Relaxed structures from a DFT study of the Σ81 (778)[1-10] symmetric tilt grain boundary in bcc Mo

They can include metastable forms and reference structures, such as a clean host or a free molecule. Learned potentials proposed many of the starting structures, and made any amorphous part.

One form of the boundary (Mo102), relaxed in r2SCAN:
102
Lattice="4.4559 0 0 2.2279 14.1785 0 0 0 25.7577" pbc="T T T"
Mo 4.456 8.758 0.267
Mo 2.228 4.89 0.434
Mo 4.456 1.05 0.709
Mo 4.456 11.393 1.011
Mo 2.228 7.538 1.235
Mo 4.456 3.66 1.435
Mo 4.456 14.005 1.723
Mo 2.228 10.178 2.007
Mo 4.456 6.304 2.198
Mo 2.228 2.436 2.426
Mo 2.228 12.787 2.754
Mo 4.456 8.949 2.967
Mo 2.228 5.074 3.122
Mo 4.456 1.22 3.459
Mo 4.456 11.556 3.752
Mo 2.228 7.709 3.944
Mo 4.456 3.844 4.13
Mo 2.228 0.017 4.44
Mo 2.228 10.367 4.762
Mo 4.456 6.506 4.935
Mo 2.228 2.615 5.158
Mo 2.228 12.932 5.484
Mo 4.456 9.098 5.571
Mo 2.228 5.199 5.651
Mo 4.456 1.518 6.246
Mo 4.456 11.8 6.623
Mo 4.456 4.095 6.841
Mo 2.228 8.079 6.782
Mo 2.228 0.228 6.961
Mo 2.228 5.731 7.98
Mo 4.456 9.51 8.017
Mo 2.228 3.035 8.208
Mo 2.228 13.374 8.154
Mo 4.456 6.955 8.664
Mo 2.228 10.817 8.752
Mo 2.228 0.592 9.358
Mo 4.456 4.337 9.491
Mo 2.228 8.227 9.653
Mo 4.456 12.077 9.748
Mo 4.456 1.78 10.137
Mo 2.228 5.568 10.483
Mo 4.456 9.453 10.602
Mo 2.228 13.277 10.846
Mo 2.228 2.974 11.168
Mo 4.456 6.82 11.394
Mo 2.228 10.705 11.549
Mo 2.228 0.34 11.903
Mo 4.456 4.182 12.16
Mo 2.228 8.059 12.354
Mo 4.456 11.904 12.565
Mo 4.456 1.57 12.874
Mo 2.228 5.421 13.146
Mo 4.456 9.289 13.313
Mo 2.228 13.128 13.588
Mo 2.228 2.786 13.89
Mo 4.456 6.64 14.114
Mo 2.228 10.519 14.314
Mo 2.228 0.174 14.602
Mo 4.456 4 14.885
Mo 2.228 7.875 15.077
Mo 4.456 11.743 15.304
Mo 4.456 1.391 15.633
Mo 2.228 5.23 15.846
Mo 4.456 9.104 16.001
Mo 2.228 12.958 16.338
Mo 2.228 2.622 16.631
Mo 4.456 6.47 16.823
Mo 2.228 10.335 17.009
Mo 4.456 14.162 17.319
Mo 4.456 3.812 17.641
Mo 2.228 7.673 17.814
Mo 4.456 11.564 18.037
Mo 4.456 1.246 18.363
Mo 2.228 5.08 18.45
Mo 4.456 8.98 18.53
Mo 2.228 12.66 19.125
Mo 2.228 2.379 19.501
Mo 4.456 6.1 19.661
Mo 2.228 10.083 19.719
Mo 4.456 13.951 19.839
Mo 2.228 4.669 20.896
Mo 4.456 8.447 20.859
Mo 4.456 0.805 21.033
Mo 4.456 11.144 21.087
Mo 2.228 7.223 21.543
Mo 4.456 3.361 21.631
Mo 4.456 13.586 22.237
Mo 2.228 9.841 22.37
Mo 4.456 5.951 22.532
Mo 2.228 2.102 22.626
Mo 2.228 12.398 23.016
Mo 4.456 8.611 23.362
Mo 2.228 4.725 23.48
Mo 4.456 0.901 23.725
Mo 4.456 11.204 24.046
Mo 2.228 7.359 24.272
Mo 4.456 3.473 24.428
Mo 4.456 13.838 24.782
Mo 2.228 9.996 25.039
Mo 4.456 6.12 25.232
Mo 2.228 2.275 25.444
Mo 2.228 12.608 25.753

One form of the boundary (Mo102), relaxed in r2SCAN:
102
Lattice="4.4559 0 0 2.2279 14.1785 0 0 0 25.7826" pbc="T T T"
Mo 5.57 11.043 0.208
Mo 3.342 7.203 0.496
Mo 1.114 3.376 0.787
Mo 5.57 13.673 0.948
Mo 3.342 9.818 1.216
Mo 1.114 5.973 1.521
Mo 3.342 2.137 1.75
Mo 3.342 12.466 1.926
Mo 5.57 8.603 2.226
Mo 3.342 4.756 2.542
Mo 1.114 0.903 2.71
Mo 5.57 11.22 2.924
Mo 3.342 7.36 3.197
Mo 1.114 3.576 3.557
Mo 5.57 13.851 3.681
Mo 3.342 10.021 3.912
Mo 1.114 6.148 4.224
Mo 3.342 2.278 4.349
Mo 3.342 12.6 4.594
Mo 5.57 8.814 4.96
Mo 1.114 1.115 5.473
Mo 3.342 4.953 5.593
Mo 5.57 11.378 5.595
Mo 3.342 7.646 5.716
Mo 5.57 13.995 6.411
Mo 3.342 2.443 6.815
Mo 1.114 6.148 6.919
Mo 3.342 10.086 6.866
Mo 3.342 12.77 7.081
Mo 1.114 3.604 7.586
Mo 3.342 7.3 8.118
Mo 5.57 11.194 8.248
Mo 1.114 0.953 8.334
Mo 3.342 4.737 8.67
Mo 5.57 8.617 8.855
Mo 3.342 2.078 9.36
Mo 3.342 12.33 9.432
Mo 1.114 5.939 9.676
Mo 3.342 9.737 9.928
Mo 5.57 13.65 10.146
Mo 1.114 3.324 10.362
Mo 3.342 7.175 10.678
Mo 5.57 10.974 10.957
Mo 1.114 0.683 11.11
Mo 3.342 4.517 11.369
Mo 5.57 8.384 11.658
Mo 3.342 12.21 11.962
Mo 3.342 1.911 12.105
Mo 1.114 5.761 12.38
Mo 3.342 9.586 12.685
Mo 5.57 13.453 12.877
Mo 1.114 3.135 13.099
Mo 3.342 6.976 13.387
Mo 5.57 10.803 13.678
Mo 1.114 0.506 13.839
Mo 3.342 4.36 14.108
Mo 5.57 8.206 14.412
Mo 3.342 12.041 14.641
Mo 3.342 1.713 14.817
Mo 1.114 5.576 15.117
Mo 3.342 9.422 15.434
Mo 5.57 13.275 15.601
Mo 1.114 2.958 15.815
Mo 3.342 6.819 16.088
Mo 5.57 10.602 16.449
Mo 1.114 0.327 16.573
Mo 3.342 4.157 16.803
Mo 5.57 8.031 17.115
Mo 3.342 11.9 17.24
Mo 3.342 1.579 17.485
Mo 1.114 5.365 17.852
Mo 5.57 13.063 18.364
Mo 1.114 2.8 18.486
Mo 3.342 9.225 18.484
Mo 3.342 6.532 18.607
Mo 1.114 0.183 19.303
Mo 3.342 11.735 19.707
Mo 3.342 4.092 19.757
Mo 5.57 8.031 19.81
Mo 3.342 1.409 19.972
Mo 5.57 10.574 20.478
Mo 3.342 6.879 21.009
Mo 1.114 2.984 21.14
Mo 5.57 13.226 21.226
Mo 3.342 9.442 21.561
Mo 1.114 5.562 21.746
Mo 3.342 1.848 22.323
Mo 3.342 12.1 22.252
Mo 5.57 8.24 22.567
Mo 3.342 4.441 22.82
Mo 1.114 0.529 23.037
Mo 5.57 10.855 23.254
Mo 3.342 7.004 23.57
Mo 1.114 3.204 23.848
Mo 5.57 13.495 24.001
Mo 3.342 9.661 24.261
Mo 1.114 5.794 24.55
Mo 3.342 1.969 24.853
Mo 3.342 12.267 24.996
Mo 5.57 8.417 25.272
Mo 3.342 4.592 25.577
Mo 1.114 0.726 25.768

One form of the boundary (Mo102), relaxed in r2SCAN:
102
Lattice="4.4559 0 0 2.2279 14.1785 0 0 0 25.7758" pbc="T T T"
Mo 4.456 12.876 0.012
Mo 2.228 9.049 0.271
Mo 4.456 5.169 0.422
Mo 2.228 1.318 0.736
Mo 2.228 11.653 1.025
Mo 4.456 7.827 1.264
Mo 2.228 3.93 1.432
Mo 4.456 0.118 1.751
Mo 4.456 10.459 2.023
Mo 2.228 6.613 2.218
Mo 4.456 2.696 2.453
Mo 4.456 13.074 2.759
Mo 4.456 5.309 2.959
Mo 2.228 9.205 3.019
Mo 2.228 1.536 3.504
Mo 2.228 11.885 3.743
Mo 4.456 8.073 4.028
Mo 2.228 4.141 4.162
Mo 4.456 0.301 4.451
Mo 4.456 10.708 4.791
Mo 4.456 2.993 5.267
Mo 4.456 5.706 5.326
Mo 4.456 13.25 5.465
Mo 2.228 9.564 5.572
Mo 2.228 6.937 5.97
Mo 2.228 1.739 6.262
Mo 2.228 12.031 6.739
Mo 2.228 4.335 6.811
Mo 4.456 8.205 6.916
Mo 4.456 0.505 6.955
Mo 4.456 5.518 7.8
Mo 2.228 9.339 8.046
Mo 4.456 13.234 8.179
Mo 4.456 2.886 8.329
Mo 2.228 6.747 8.714
Mo 4.456 10.66 8.811
Mo 4.456 0.221 9.354
Mo 2.228 4.059 9.421
Mo 4.456 7.967 9.684
Mo 2.228 11.794 9.864
Mo 2.228 1.494 10.169
Mo 4.456 5.321 10.44
Mo 2.228 9.199 10.635
Mo 4.456 13.022 10.905
Mo 4.456 2.695 11.156
Mo 2.228 6.524 11.419
Mo 4.456 10.43 11.602
Mo 4.456 0.08 11.933
Mo 2.228 3.911 12.161
Mo 4.456 7.766 12.391
Mo 2.228 11.64 12.613
Mo 2.228 1.302 12.9
Mo 4.456 5.129 13.159
Mo 2.228 9.01 13.309
Mo 4.456 12.86 13.624
Mo 4.456 2.525 13.913
Mo 2.228 6.352 14.152
Mo 4.456 10.249 14.319
Mo 2.228 14.061 14.639
Mo 2.228 3.719 14.911
Mo 4.456 7.565 15.106
Mo 2.228 11.483 15.34
Mo 2.228 1.104 15.647
Mo 2.228 8.87 15.847
Mo 4.456 4.973 15.907
Mo 4.456 12.642 16.392
Mo 4.456 2.293 16.631
Mo 2.228 6.106 16.916
Mo 4.456 10.038 17.05
Mo 2.228 13.877 17.339
Mo 2.228 3.47 17.678
Mo 2.228 8.473 18.214
Mo 2.228 11.186 18.155
Mo 2.228 0.929 18.353
Mo 4.456 4.614 18.46
Mo 4.456 7.241 18.858
Mo 4.456 12.44 19.15
Mo 4.456 2.147 19.626
Mo 4.456 9.844 19.699
Mo 2.228 5.973 19.804
Mo 2.228 13.673 19.843
Mo 2.228 8.66 20.688
Mo 4.456 4.84 20.934
Mo 2.228 0.945 21.067
Mo 2.228 11.292 21.217
Mo 4.456 7.432 21.601
Mo 2.228 3.518 21.699
Mo 2.228 13.957 22.242
Mo 4.456 10.12 22.309
Mo 2.228 6.212 22.572
Mo 4.456 2.384 22.751
Mo 4.456 12.685 23.057
Mo 2.228 8.857 23.328
Mo 4.456 4.98 23.523
Mo 2.228 1.156 23.792
Mo 2.228 11.484 24.044
Mo 4.456 7.655 24.307
Mo 2.228 3.749 24.49
Mo 2.228 14.099 24.82
Mo 4.456 10.267 25.049
Mo 2.228 6.412 25.279
Mo 4.456 2.539 25.501

One form of the boundary (Mo202), relaxed in r2SCAN:
202
Lattice="8.9117 0 0 -2.2279 14.1785 0 0 0 25.5398" pbc="T T T"
Mo 2.228 9.296 0.08
Mo 6.684 9.294 0.078
Mo 0 5.403 0.258
Mo 4.456 5.395 0.267
Mo 2.241 1.555 0.568
Mo 6.67 1.556 0.568
Mo 2.228 11.927 0.839
Mo 6.683 11.921 0.85
Mo 0.001 8.058 1.035
Mo 4.454 8.058 1.034
Mo 2.236 4.158 1.259
Mo 6.675 4.158 1.257
Mo 0 0.352 1.53
Mo 4.456 0.35 1.618
Mo 0.003 10.709 1.826
Mo 4.454 10.709 1.826
Mo 2.227 6.821 1.994
Mo 6.685 6.822 1.994
Mo 4.455 2.917 2.316
Mo 0 2.954 2.262
Mo 0.026 13.299 2.604
Mo 4.429 13.3 2.603
Mo 2.227 9.459 2.773
Mo 6.684 9.451 2.772
Mo 0.001 5.569 2.901
Mo 4.455 5.575 2.905
Mo 2.274 1.759 3.383
Mo 6.638 1.757 3.383
Mo 2.228 12.085 3.592
Mo 6.685 12.068 3.595
Mo 0.009 8.241 3.725
Mo 4.447 8.239 3.724
Mo 2.225 4.362 3.889
Mo 6.687 4.362 3.888
Mo 0 0.556 4.064
Mo 4.456 0.513 4.511
Mo -0.011 10.824 4.606
Mo 4.466 10.826 4.603
Mo 2.227 6.988 4.729
Mo 6.685 6.978 4.72
Mo 0 3.059 5.183
Mo 4.457 3.089 5.162
Mo 6.682 9.541 5.343
Mo 0.038 13.338 5.257
Mo 4.419 13.338 5.259
Mo 0 5.757 5.388
Mo 4.455 5.759 5.388
Mo 2.23 9.595 5.353
Mo 0.001 0.289 6.435
Mo 2.217 4.081 6.505
Mo 6.696 4.085 6.507
Mo 0.002 8.105 6.57
Mo 4.456 8.106 6.575
Mo 2.229 12.001 6.578
Mo 6.683 11.853 6.673
Mo 6.576 1.482 6.949
Mo 2.34 1.482 6.951
Mo 0.001 5.19 7.695
Mo 4.458 5.186 7.691
Mo 2.228 9.123 7.764
Mo 6.686 9.109 7.77
Mo 0.029 12.994 7.857
Mo 4.43 12.994 7.858
Mo 4.457 2.56 8.095
Mo 0.001 2.608 8.173
Mo 2.229 6.514 8.377
Mo 6.687 6.517 8.386
Mo 0.015 10.406 8.529
Mo 4.444 10.405 8.528
Mo 4.457 0.018 8.816
Mo 0.001 0.024 8.899
Mo 2.235 3.815 9.172
Mo 6.68 3.813 9.173
Mo 0.004 7.719 9.37
Mo 4.453 7.72 9.367
Mo 2.228 11.58 9.55
Mo 6.685 11.578 9.553
Mo 2.245 1.217 9.854
Mo 6.669 1.218 9.854
Mo 0.002 5.068 10.197
Mo 4.456 5.06 10.189
Mo 2.229 8.976 10.342
Mo 6.684 8.974 10.342
Mo 0.002 12.797 10.568
Mo 4.455 12.796 10.567
Mo 0.001 2.421 10.878
Mo 4.456 2.424 10.87
Mo 2.231 6.306 11.101
Mo 6.683 6.304 11.099
Mo 0.004 10.199 11.305
Mo 4.452 10.199 11.304
Mo 2.228 14 11.58
Mo 6.685 14.003 11.6
Mo 2.23 3.648 11.867
Mo 6.683 3.648 11.868
Mo 0.002 7.552 12.064
Mo 4.455 7.551 12.064
Mo 2.229 11.418 12.317
Mo 6.684 11.406 12.311
Mo 2.239 1.035 12.608
Mo 6.673 1.035 12.608
Mo 0 4.884 12.848
Mo 4.456 4.882 12.85
Mo 2.228 8.783 13.037
Mo 6.683 8.775 13.028
Mo 0.014 12.623 13.338
Mo 4.443 12.624 13.338
Mo 0 2.257 13.62
Mo 4.456 2.252 13.609
Mo 2.229 6.121 13.804
Mo 6.683 6.12 13.805
Mo 0.009 10.021 14.027
Mo 4.447 10.02 14.029
Mo 6.684 13.827 14.3
Mo 2.228 13.828 14.388
Mo 2.23 3.47 14.596
Mo 6.681 3.47 14.596
Mo -0.001 7.356 14.764
Mo 4.456 7.357 14.764
Mo 6.684 11.225 15.032
Mo 2.229 11.262 15.086
Mo 2.255 0.879 15.373
Mo 6.657 0.879 15.374
Mo 0 4.727 15.542
Mo 4.456 4.719 15.543
Mo 2.229 8.603 15.674
Mo 6.683 8.61 15.671
Mo 0.046 12.421 16.153
Mo 4.409 12.42 16.153
Mo -0.001 2.11 16.364
Mo 4.456 2.094 16.361
Mo 2.237 5.939 16.493
Mo 6.675 5.937 16.495
Mo -0.003 9.817 16.658
Mo 4.459 9.817 16.659
Mo 6.684 13.622 16.834
Mo 2.228 13.666 17.281
Mo 2.217 3.352 17.373
Mo 6.695 3.354 17.376
Mo -0.001 7.201 17.49
Mo 4.457 7.191 17.499
Mo 2.226 11.089 17.932
Mo 2.265 0.841 18.029
Mo 6.646 0.84 18.027
Mo 6.683 11.12 17.953
Mo 0.002 4.638 18.113
Mo 4.454 4.583 18.123
Mo 2.229 8.419 18.158
Mo 6.683 8.421 18.158
Mo 6.682 13.89 19.205
Mo 4.455 2.177 19.348
Mo 2.228 6.073 19.345
Mo 6.682 6.074 19.34
Mo -0.012 10.094 19.277
Mo 4.467 10.097 19.275
Mo 0 2.325 19.443
Mo 0.108 12.696 19.719
Mo 4.344 12.696 19.721
Mo -0.002 5.069 20.54
Mo 4.456 5.055 20.534
Mo 2.226 8.992 20.46
Mo 6.682 8.989 20.465
Mo 2.254 1.184 20.628
Mo 6.655 1.185 20.626
Mo 2.227 11.619 20.865
Mo 6.682 11.57 20.943
Mo 4.455 7.664 21.147
Mo -0.003 7.662 21.156
Mo 2.24 3.773 21.298
Mo 6.669 3.773 21.299
Mo 2.226 14.16 21.586
Mo 6.683 14.155 21.669
Mo 0.004 10.366 21.942
Mo 4.449 10.364 21.942
Mo 2.23 6.458 22.137
Mo 6.68 6.46 22.14
Mo -0.001 2.601 22.323
Mo 4.455 2.598 22.32
Mo 0.015 12.961 22.624
Mo 4.439 12.962 22.624
Mo 2.228 9.119 22.959
Mo 6.682 9.111 22.967
Mo 0 5.204 23.112
Mo 4.455 5.202 23.111
Mo 2.229 1.382 23.337
Mo 6.682 1.382 23.338
Mo 2.228 11.755 23.64
Mo 6.683 11.757 23.648
Mo 0.001 7.874 23.869
Mo 4.453 7.873 23.871
Mo 2.231 3.98 24.074
Mo 6.68 3.979 24.075
Mo -0.001 0.176 24.37
Mo 4.455 0.179 24.35
Mo 0 10.531 24.638
Mo 4.454 10.53 24.637
Mo 2.229 6.627 24.834
Mo 6.682 6.626 24.833
Mo 0 2.773 25.081
Mo 4.455 2.761 25.087
Mo 0.011 13.143 25.378
Mo 4.445 13.143 25.378

The cleaved cell (Mo102), relaxed in r2SCAN:
102
Lattice="4.4559 0 0 2.2279 14.1785 0 0 0 38.7577" pbc="T T F"
Mo 2.229 5.783 7.04
Mo 4.457 9.598 7.258
Mo 2.229 13.448 7.503
Mo 2.229 3.123 7.661
Mo 4.457 6.953 7.825
Mo 2.229 10.834 8.056
Mo 2.229 0.496 8.31
Mo 4.457 4.306 8.481
Mo 2.229 8.207 8.623
Mo 4.457 12.085 8.869
Mo 4.457 1.751 9.121
Mo 2.229 5.588 9.465
Mo 4.457 9.433 9.698
Mo 2.229 13.285 9.949
Mo 2.229 2.961 10.185
Mo 4.457 6.804 10.433
Mo 2.229 10.669 10.665
Mo 2.229 0.339 10.927
Mo 4.457 4.168 11.202
Mo 2.229 8.034 11.446
Mo 4.457 11.895 11.688
Mo 4.457 1.569 11.95
Mo 2.229 5.398 12.211
Mo 4.457 9.255 12.423
Mo 2.229 13.121 12.689
Mo 2.229 2.768 12.961
Mo 4.457 6.611 13.195
Mo 2.229 10.498 13.427
Mo 2.229 0.166 13.695
Mo 4.457 3.984 13.955
Mo 2.229 7.844 14.161
Mo 4.457 11.724 14.405
Mo 4.457 1.378 14.715
Mo 2.229 5.209 14.913
Mo 4.457 9.076 15.087
Mo 2.229 12.947 15.423
Mo 2.229 2.613 15.697
Mo 4.457 6.45 15.897
Mo 2.229 10.313 16.093
Mo 4.457 14.155 16.395
Mo 4.457 3.801 16.702
Mo 2.229 7.654 16.881
Mo 4.457 11.55 17.117
Mo 4.457 1.24 17.439
Mo 2.229 5.063 17.536
Mo 4.457 8.959 17.621
Mo 2.229 12.653 18.207
Mo 2.229 2.38 18.613
Mo 4.457 6.098 18.763
Mo 2.229 10.076 18.81
Mo 4.457 13.944 18.916
Mo 2.229 4.685 19.989
Mo 4.457 8.459 19.953
Mo 4.457 0.827 20.105
Mo 4.457 11.16 20.173
Mo 2.229 7.233 20.631
Mo 4.457 3.375 20.731
Mo 4.457 13.617 21.318
Mo 2.229 9.859 21.457
Mo 4.457 5.97 21.635
Mo 2.229 2.134 21.749
Mo 2.229 12.421 22.114
Mo 4.457 8.619 22.459
Mo 2.229 4.746 22.586
Mo 4.457 0.924 22.818
Mo 4.457 11.222 23.133
Mo 2.229 7.373 23.374
Mo 4.457 3.504 23.542
Mo 4.457 13.86 23.867
Mo 2.229 10.007 24.121
Mo 4.457 6.131 24.333
Mo 2.229 2.304 24.537
Mo 2.229 12.624 24.827
Mo 4.457 8.767 25.108
Mo 2.229 4.914 25.293
Mo 4.457 1.079 25.54
Mo 4.457 11.4 25.833
Mo 2.229 7.544 26.083
Mo 4.457 3.693 26.298
Mo 4.457 14.041 26.544
Mo 2.229 10.194 26.838
Mo 4.457 6.315 27.066
Mo 2.229 2.483 27.289
Mo 2.229 12.806 27.57
Mo 4.457 8.956 27.851
Mo 2.229 5.102 28.074
Mo 4.457 1.258 28.308
Mo 4.457 11.589 28.587
Mo 2.229 7.721 28.813
Mo 4.457 3.875 29.046
Mo 2.229 0.045 29.293
Mo 2.229 10.374 29.653
Mo 4.457 6.523 29.888
Mo 2.229 2.66 30.115
Mo 2.229 12.942 30.28
Mo 4.457 9.113 30.458
Mo 2.229 5.27 30.696
Mo 4.457 1.41 30.925
Mo 4.457 11.759 31.101
Mo 2.229 7.882 31.261
Mo 4.457 4.045 31.493
Mo 2.229 0.242 31.718

The cleaved cell (Mo102), relaxed in r2SCAN:
102
Lattice="4.4559 0 0 2.2279 14.1785 0 0 0 38.7577" pbc="T T F"
Mo 2.229 8.349 6.681
Mo 2.229 5.766 7.319
Mo 4.457 9.526 7.495
Mo 2.229 13.469 7.85
Mo 2.229 3.115 8.023
Mo 4.457 6.925 8.129
Mo 2.229 10.867 8.384
Mo 2.229 0.494 8.675
Mo 4.457 4.296 8.832
Mo 2.229 8.216 9.1
Mo 4.457 12.042 9.233
Mo 4.457 1.737 9.509
Mo 2.229 5.591 9.819
Mo 4.457 9.418 10.062
Mo 2.229 13.293 10.31
Mo 2.229 2.954 10.549
Mo 4.457 6.783 10.817
Mo 2.229 10.675 11.038
Mo 2.229 0.326 11.294
Mo 4.457 4.165 11.565
Mo 2.229 8.017 11.841
Mo 4.457 11.88 12.038
Mo 4.457 1.562 12.319
Mo 2.229 5.381 12.579
Mo 4.457 9.25 12.786
Mo 2.229 13.119 13.059
Mo 2.229 2.76 13.326
Mo 4.457 6.592 13.562
Mo 2.229 10.498 13.785
Mo 2.229 0.152 14.05
Mo 4.457 3.978 14.327
Mo 2.229 7.836 14.52
Mo 4.457 11.717 14.771
Mo 4.457 1.374 15.084
Mo 2.229 5.2 15.287
Mo 4.457 9.064 15.456
Mo 2.229 12.939 15.786
Mo 2.229 2.598 16.054
Mo 4.457 6.447 16.27
Mo 2.229 10.301 16.459
Mo 4.457 14.148 16.76
Mo 4.457 3.794 17.073
Mo 2.229 7.639 17.278
Mo 4.457 11.543 17.481
Mo 4.457 1.233 17.803
Mo 2.229 5.042 17.901
Mo 4.457 8.96 17.983
Mo 2.229 12.649 18.568
Mo 2.229 2.376 18.977
Mo 4.457 6.081 19.14
Mo 2.229 10.07 19.174
Mo 4.457 13.936 19.278
Mo 4.457 8.442 20.312
Mo 2.229 4.689 20.357
Mo 4.457 0.823 20.474
Mo 4.457 11.156 20.536
Mo 2.229 7.235 21.021
Mo 4.457 3.369 21.107
Mo 4.457 13.616 21.68
Mo 2.229 9.859 21.826
Mo 4.457 5.961 22.011
Mo 2.229 2.135 22.115
Mo 2.229 12.419 22.48
Mo 4.457 8.619 22.825
Mo 2.229 4.745 22.957
Mo 4.457 0.919 23.185
Mo 4.457 11.219 23.495
Mo 2.229 7.373 23.73
Mo 4.457 3.502 23.913
Mo 4.457 13.863 24.228
Mo 2.229 9.998 24.49
Mo 4.457 6.147 24.71
Mo 2.229 2.309 24.9
Mo 2.229 12.617 25.193
Mo 4.457 8.767 25.48
Mo 2.229 4.923 25.668
Mo 4.457 1.079 25.907
Mo 4.457 11.404 26.187
Mo 2.229 7.555 26.479
Mo 4.457 3.695 26.659
Mo 4.457 14.041 26.898
Mo 2.229 10.18 27.222
Mo 4.457 6.333 27.459
Mo 2.229 2.486 27.653
Mo 2.229 12.802 27.933
Mo 4.457 8.979 28.23
Mo 2.229 5.101 28.436
Mo 4.457 1.257 28.667
Mo 4.457 11.614 28.942
Mo 2.229 7.715 29.274
Mo 4.457 3.88 29.403
Mo 2.229 0.048 29.646
Mo 2.229 10.326 29.937
Mo 4.457 6.533 30.121
Mo 2.229 2.684 30.435
Mo 2.229 12.941 30.644
Mo 4.457 9.132 30.761
Mo 2.229 5.223 31.021
Mo 4.457 1.41 31.275
Mo 4.457 11.792 31.439
Mo 4.457 4.044 31.851
Mo 2.229 0.209 32.076
